Relaxed surfaces of Sc8B8N3Cl (P3m1)

Miller indices refer to the conventional cell with roughly a = 3.2 Å, c = 25.7 Å. A slab's termination, or an adsorbate's site, needn't be the most stable one. Unless it was free, the lattice is the bulk crystal's, which may come from another functional.

A (0001) slab (8 B, 1 Cl, 3 N and 8 Sc atoms), relaxed in r2SCAN with the first 13 atoms held:
20
Lattice="3.1751 0 0 -1.5876 2.7497 0 0 0 38.5082" pbc="T T F"
B 1.588 0.917 12.628
B 0 1.833 12.629
Sc 0 0 14.373
B 1.588 0.917 16.146
B 0 1.833 16.143
Sc 0 0 17.904
B 1.588 0.917 19.626
B 0 1.833 19.66
Sc 0 0 21.484
N 1.588 0.917 22.717
Sc 0 1.833 24.046
N 0 0 25.335
Sc 1.588 0.917 26.585
Sc 0 0 7.384
B 1.588 0.917 9.092
B 0 1.833 9.092
Sc 0 0 10.869
N 0 1.833 27.997
Sc 0 0 29.122
Cl 1.588 0.917 30.874

A (10-11) slab (32 B, 4 Cl, 12 N and 32 Sc atoms), relaxed in r2SCAN with the first 45 atoms held:
80
Lattice="3.1751 0 0 1.5876 25.7754 0 0 0 29.7134" pbc="T T F"
Sc 1.588 5.967 12.049
N 3.175 14.361 12.028
B 3.175 0.595 12.395
Sc 1.588 9.477 12.426
Sc 3.175 18.207 12.441
B 3.175 4.134 12.775
Sc 1.588 13.037 12.808
Cl 3.175 22.654 12.918
B 3.175 7.629 13.15
N 1.588 16.866 13.219
B 1.588 0.532 13.31
B 3.175 11.126 13.525
Sc 1.588 20.588 13.618
B 1.588 4.036 13.686
Sc 3.175 15.487 13.993
Sc 1.588 24.565 14.045
B 1.588 7.533 14.061
Sc 3.175 2.183 14.409
B 1.588 10.994 14.433
N 3.175 19.412 14.414
Sc 3.175 5.673 14.783
N 1.588 14.068 14.762
B 1.588 0.302 15.129
Sc 3.175 9.184 15.16
Sc 1.588 17.913 15.175
B 1.588 3.841 15.509
Sc 3.175 12.743 15.542
Cl 1.588 22.361 15.652
B 1.588 7.336 15.884
B 3.175 0.238 16.044
N 3.175 16.573 15.953
B 1.588 10.832 16.259
B 3.175 3.742 16.42
Sc 3.175 20.295 16.352
Sc 1.588 15.193 16.727
B 3.175 7.24 16.795
Sc 3.175 24.272 16.779
Sc 1.588 1.889 17.143
N 1.588 19.119 17.148
B 3.175 10.701 17.167
Sc 1.588 5.38 17.518
N 3.175 13.774 17.496
B 3.175 0.009 17.863
Sc 1.588 8.891 17.894
Sc 3.175 17.62 17.909
Cl 3.175 23.238 7.153
Sc 1.588 21.133 8.164
Sc 1.588 25.269 8.539
N 3.175 19.998 8.803
B 1.588 0.632 9.75
Sc 1.588 18.5 9.802
Cl 1.588 22.969 10.078
N 3.175 17.172 10.478
B 3.175 0.72 10.583
Sc 3.175 20.921 10.848
B 1.588 11.345 11.113
Sc 1.588 15.752 11.306
Sc 3.175 24.788 11.379
Sc 1.588 2.454 11.646
B 3.175 11.274 11.57
N 1.588 19.66 11.652
Sc 1.588 12.433 18.218
B 3.175 3.504 18.251
B 1.588 0.028 18.593
B 3.175 7.073 18.622
N 1.588 16.286 18.666
B 3.175 10.615 18.95
B 1.588 3.393 19.133
Sc 3.175 14.89 19.371
B 1.588 6.991 19.512
Sc 3.175 1.364 19.822
B 1.588 10.473 19.803
Sc 3.175 5.099 20.222
N 1.588 13.504 20.225
Sc 3.175 8.772 20.562
Sc 3.175 12.202 20.8
B 1.588 3.126 21.004
B 3.175 3.082 21.449
B 1.588 6.855 21.398
B 3.175 6.806 21.848

A (10-13) slab (32 B, 4 Cl, 12 N and 32 Sc atoms), relaxed in r2SCAN with the first 40 atoms held:
80
Lattice="3.1751 0 0 1.5876 26.9232 0 0 0 28.6532" pbc="T T F"
B 1.588 8.466 11.8
N 1.588 14.462 11.804
Sc 3.175 6.546 12.145
B 3.175 0.962 12.273
Sc 3.175 12.954 12.281
B 1.588 4.589 12.478
Sc 3.175 25.924 12.605
N 1.588 11.408 12.747
Cl 3.175 20.191 12.685
B 1.588 23.936 12.928
Sc 1.588 18.025 12.951
Sc 3.175 9.953 13.241
B 3.175 4.31 13.351
N 3.175 16.713 13.491
B 1.588 7.936 13.555
Sc 1.588 2.342 13.68
B 3.175 23.688 13.811
Sc 1.588 15.09 13.932
B 3.175 0.401 14.018
Sc 1.588 21.833 14.176
B 3.175 7.623 14.417
N 3.175 13.619 14.421
Sc 1.588 5.703 14.762
B 1.588 0.119 14.89
Sc 1.588 12.112 14.899
B 3.175 3.747 15.095
Sc 1.588 25.081 15.222
Cl 1.588 19.348 15.302
N 3.175 10.566 15.364
B 3.175 23.094 15.545
Sc 3.175 17.183 15.568
Sc 1.588 9.111 15.859
B 1.588 3.468 15.968
N 1.588 15.87 16.109
B 3.175 7.094 16.173
Sc 3.175 1.5 16.298
B 1.588 22.845 16.428
Sc 3.175 14.248 16.549
B 3.175 26.481 16.636
Sc 3.175 20.99 16.794
Cl 3.175 21.947 7.169
Sc 1.588 19.695 7.741
N 3.175 18.442 8.128
Sc 1.588 16.784 8.789
Sc 1.588 23.55 8.935
N 3.175 15.338 9.184
Sc 1.588 13.822 9.731
Cl 1.588 21.105 9.966
Sc 1.588 26.765 10.102
N 3.175 12.276 10.171
Sc 3.175 18.932 10.315
B 3.175 24.796 10.339
Sc 1.588 10.824 10.619
N 1.588 17.534 10.835
Sc 3.175 3.173 11.171
B 3.175 8.848 11.185
B 1.588 24.537 11.183
Sc 3.175 15.983 11.326
B 1.588 1.223 11.443
Sc 3.175 22.673 11.513
B 1.588 6.848 16.991
N 1.588 12.796 17.012
Sc 3.175 4.893 17.317
Sc 3.175 11.271 17.443
B 1.588 26.239 17.497
B 1.588 2.983 17.722
Sc 3.175 24.243 17.795
N 1.588 9.766 17.969
B 1.588 22.227 18.227
Sc 3.175 8.327 18.401
B 3.175 2.755 18.577
B 1.588 6.363 18.711
B 3.175 22.106 18.71
Sc 1.588 0.782 18.891
B 1.588 25.68 19.299
B 3.175 6.033 19.397
B 3.175 25.526 19.746
Sc 1.588 4.371 20.016
B 3.175 2.277 20.404
B 1.588 2.146 20.828

A (10-12) slab (32 B, 4 Cl, 12 N and 32 Sc atoms), relaxed in r2SCAN with the first 50 atoms held:
80
Lattice="3.1751 0 0 0 26.2118 0 0 0 30.5909" pbc="T T F"
Sc 1.588 11.954 11.714
Sc 0 17.134 11.889
Sc 0 0.993 12.175
B 0 9.979 12.228
N 1.588 15.72 12.522
B 1.588 25.259 12.695
Cl 0 21.508 12.827
Sc 0 4.425 12.911
B 1.588 9.753 13.117
Sc 0 14.267 13.148
Sc 1.588 19.38 13.308
B 1.588 2.527 13.441
B 0 25.1 13.598
Sc 0 7.877 13.652
N 1.588 12.776 13.766
N 0 18.128 13.977
Sc 1.588 23.291 14.147
B 1.588 5.964 14.179
B 0 2.334 14.337
Sc 0 11.377 14.403
Sc 1.588 16.557 14.577
Sc 1.588 0.416 14.863
B 1.588 9.402 14.917
B 0 5.773 15.075
N 0 15.143 15.211
B 0 24.682 15.383
Cl 1.588 20.931 15.516
Sc 1.588 3.848 15.6
B 0 9.176 15.806
Sc 1.588 13.69 15.837
Sc 0 18.803 15.996
B 0 1.95 16.13
Sc 1.588 7.3 16.34
B 1.588 24.523 16.286
N 0 12.199 16.454
N 1.588 17.551 16.665
Sc 0 22.714 16.836
B 0 5.387 16.867
B 1.588 1.757 17.026
Sc 1.588 10.801 17.092
Sc 0 15.981 17.266
B 0 8.825 17.605
Sc 0 26.05 17.552
B 1.588 5.197 17.764
N 1.588 14.566 17.9
B 1.588 24.105 18.072
Sc 0 3.271 18.288
B 1.588 8.599 18.494
Sc 0 13.113 18.525
B 1.588 1.373 18.818
Cl 0 22.699 7.16
Sc 1.588 20.501 7.942
N 0 19.304 8.46
Sc 1.588 24.582 8.749
Sc 1.588 17.714 9.295
N 0 16.315 9.827
Cl 1.588 22.126 10.037
B 0 25.588 10.076
Sc 1.588 14.842 10.519
Sc 0 20.004 10.592
B 1.588 25.582 10.911
N 0 13.387 11.126
N 1.588 18.663 11.254
Sc 0 23.798 11.518
B 0 24.054 18.802
Sc 0 6.721 18.976
N 1.588 11.644 19.152
B 1.588 4.849 19.566
B 0 1.148 19.688
Sc 0 10.239 19.71
B 1.588 8.311 20.241
Sc 1.588 25.267 20.158
B 0 4.694 20.439
B 0 8.047 20.949
Sc 1.588 2.736 20.957
B 0 0.685 21.515
Sc 1.588 6.439 21.717
B 1.588 0.595 21.955
B 0 4.386 22.301
B 1.588 4.299 22.734

A (01-13) slab (32 B, 4 Cl, 12 N and 32 Sc atoms), relaxed in r2SCAN with the first 49 atoms held:
80
Lattice="3.1751 0 0 -1.5876 26.9232 0 0 0 30.3143" pbc="T T F"
B 0 0.945 11.836
Sc 0 6.555 11.956
B 1.588 8.521 12.286
Sc 0 16.886 12.482
Sc 1.588 19.584 12.576
B 1.588 1.258 12.698
Sc 0 22.238 12.685
Sc 0 3.213 13.031
B 0 8.804 13.158
B 1.588 5.175 13.363
Sc 1.588 10.758 13.491
B 0 12.711 13.826
N 1.588 15.902 13.761
N 0 18.674 13.832
Cl 0 24.684 13.823
N 1.588 21.487 13.89
Sc 1.588 26.888 14.077
B 0 5.455 14.235
B 1.588 1.787 14.453
Sc 1.588 7.397 14.573
B 1.588 12.959 14.709
B 0 9.363 14.903
Sc 0 15.008 15.012
Sc 1.588 17.728 15.099
Sc 0 20.426 15.194
B 0 2.1 15.315
Sc 1.588 23.08 15.302
Sc 1.588 4.055 15.649
B 1.588 9.646 15.775
B 0 6.017 15.98
Sc 0 11.601 16.109
B 1.588 13.553 16.443
N 0 16.744 16.379
N 1.588 19.517 16.449
Cl 1.588 25.526 16.441
N 0 22.329 16.507
Sc 1.588 0.807 16.694
B 1.588 6.298 16.853
B 0 2.63 17.071
Sc 0 8.24 17.191
B 0 13.802 17.326
B 1.588 10.206 17.521
Sc 1.588 15.851 17.629
Sc 0 18.571 17.717
Sc 1.588 21.269 17.811
B 1.588 2.943 17.933
Sc 0 4.898 18.266
B 0 10.489 18.392
B 1.588 6.86 18.598
Sc 0 20.186 7.435
Cl 0 22.804 8.2
N 1.588 19.612 8.572
Sc 1.588 25.451 8.662
B 0 26.909 9.387
Sc 1.588 21.372 9.934
B 0 0.369 10.124
Sc 0 18.749 10.071
Sc 1.588 2.414 10.366
B 0 4.197 10.94
Cl 1.588 23.803 11.055
N 1.588 17.824 11.216
N 0 20.611 11.24
Sc 0 26.024 11.508
B 1.588 4.565 11.611
Sc 1.588 12.456 18.652
B 0 14.391 19.047
N 1.588 17.643 18.992
N 0 20.37 19.039
B 0 7.243 19.279
Sc 1.588 9.069 19.84
B 1.588 14.604 19.907
B 0 11.078 20.133
Sc 0 16.659 20.16
Sc 1.588 19.379 20.276
B 1.588 11.454 20.789
Sc 0 13.242 21.35
B 1.588 15.254 21.643
N 0 18.432 21.575
B 0 15.598 22.328
Sc 1.588 17.453 22.702

A (10-10) slab (32 B, 4 Cl, 12 N and 32 Sc atoms), relaxed in r2SCAN with the first 46 atoms held:
80
Lattice="3.1751 0 0 0 25.6283 0 0 0 29.5652" pbc="T T F"
B 1.588 1.582 12.033
B 1.588 5.141 12.033
B 1.588 8.656 12.033
B 1.588 12.173 12.033
Sc 1.588 16.559 12.033
N 1.588 20.507 12.033
B 0 1.616 12.949
B 0 5.141 12.949
B 0 8.658 12.949
B 0 12.139 12.949
N 0 15.23 12.949
Sc 0 19.098 12.949
Cl 0 23.571 12.949
Sc 1.588 3.375 13.866
Sc 1.588 6.886 13.866
Sc 1.588 10.417 13.866
Sc 1.588 13.997 13.866
N 1.588 17.848 13.866
Sc 1.588 21.591 13.866
Sc 1.588 25.591 13.866
B 0 1.582 14.783
B 0 5.141 14.783
B 0 8.656 14.783
B 0 12.173 14.783
Sc 0 16.559 14.783
N 0 20.507 14.783
B 1.588 1.616 15.699
B 1.588 5.141 15.699
B 1.588 8.658 15.699
B 1.588 12.139 15.699
N 1.588 15.23 15.699
Sc 1.588 19.098 15.699
Cl 1.588 23.571 15.699
Sc 0 3.375 16.616
Sc 0 6.886 16.616
Sc 0 10.417 16.616
Sc 0 13.997 16.616
N 0 17.848 16.616
Sc 0 21.591 16.616
Sc 0 25.591 16.616
B 1.588 1.582 17.532
B 1.588 5.141 17.532
B 1.588 8.656 17.532
B 1.588 12.173 17.532
Sc 1.588 16.559 17.532
N 1.588 20.507 17.532
Cl 0 23.556 7.152
Sc 1.588 0.101 8.312
Sc 1.588 21.583 8.39
N 0 20.515 9.142
B 0 1.357 9.4
Cl 1.588 23.606 10.087
B 1.588 1.528 10.22
Sc 1.588 19.16 10.293
Sc 0 3.379 11.089
N 0 17.884 11.099
Sc 0 21.659 11.073
Sc 0 7.02 11.173
Sc 0 25.541 11.186
B 0 1.688 18.26
B 0 5.115 18.433
B 0 8.656 18.416
B 0 12.169 18.406
Sc 0 19.089 18.42
N 0 15.294 18.464
Sc 1.588 3.155 19.329
Sc 1.588 10.489 19.273
Sc 1.588 13.992 19.312
N 1.588 17.862 19.343
Sc 1.588 6.991 19.412
B 0 12.248 20.248
Sc 0 16.563 20.202
B 0 5.04 20.319
B 0 8.779 20.263
B 1.588 5.036 20.761
B 1.588 8.944 21.026
B 1.588 12.18 21.092
N 1.588 15.254 21.207
Sc 0 14.023 21.912
Sc 0 10.443 22.002

A (01-11) slab (32 B, 4 Cl, 12 N and 32 Sc atoms), relaxed in r2SCAN with the first 49 atoms held:
80
Lattice="3.1751 0 0 -1.5876 25.7754 0 0 0 30.5029" pbc="T T F"
N 0 18.333 11.706
B 1.588 9.098 11.775
B 1.588 5.6 12.15
N 1.588 21.075 12.334
B 1.588 2.096 12.526
Sc 0 10.944 12.499
Sc 1.588 17.149 12.755
Sc 0 7.433 12.875
Cl 0 24.219 12.918
Sc 0 3.943 13.25
B 1.588 12.788 13.223
Sc 0 19.771 13.395
Sc 0 0.55 13.614
B 1.588 9.291 13.598
N 0 15.926 13.808
B 1.588 5.796 13.973
Sc 1.588 22.348 14.041
B 0 12.852 14.138
B 1.588 2.258 14.352
N 1.588 18.626 14.44
B 0 9.391 14.509
B 0 5.893 14.884
Sc 1.588 14.797 14.851
N 0 21.368 15.068
Sc 1.588 11.237 15.233
B 0 2.389 15.26
Sc 0 17.442 15.489
Sc 1.588 7.727 15.609
Cl 1.588 24.512 15.652
Sc 1.588 4.236 15.984
B 0 13.081 15.957
Sc 1.588 20.064 16.129
Sc 1.588 0.843 16.348
B 0 9.585 16.332
N 1.588 16.219 16.542
B 0 6.09 16.707
Sc 0 22.641 16.775
B 1.588 13.145 16.872
B 0 2.551 17.087
B 1.588 9.685 17.243
N 0 18.919 17.174
B 1.588 6.187 17.618
Sc 0 15.09 17.585
N 1.588 21.661 17.802
B 1.588 2.683 17.994
Sc 0 11.531 17.967
Sc 1.588 17.735 18.223
Sc 0 8.02 18.343
B 1.588 13.374 18.691
Cl 0 23.601 7.173
Sc 0 3.479 7.872
Sc 0 0.011 8.11
Sc 1.588 21.738 8.608
B 1.588 5.028 8.708
B 1.588 1.655 8.932
B 0 5.274 9.465
N 0 20.754 9.475
B 0 1.791 9.789
Sc 1.588 7.194 10.115
Cl 1.588 23.956 10.066
Sc 1.588 3.621 10.589
Sc 1.588 19.531 10.755
Sc 1.588 0.228 10.854
B 0 8.861 11.038
B 0 5.526 11.263
Sc 0 22.111 11.258
B 0 1.948 11.633
Sc 0 20.343 18.842
B 1.588 9.9 19.088
N 0 16.57 19.284
B 0 13.414 19.577
B 0 10.122 19.819
N 1.588 19.224 19.875
Sc 1.588 15.371 20.232
Sc 1.588 11.781 20.726
Sc 0 18.012 20.891
B 0 13.699 21.408
N 1.588 16.824 21.975
B 1.588 13.897 22.146
Sc 0 15.641 22.883
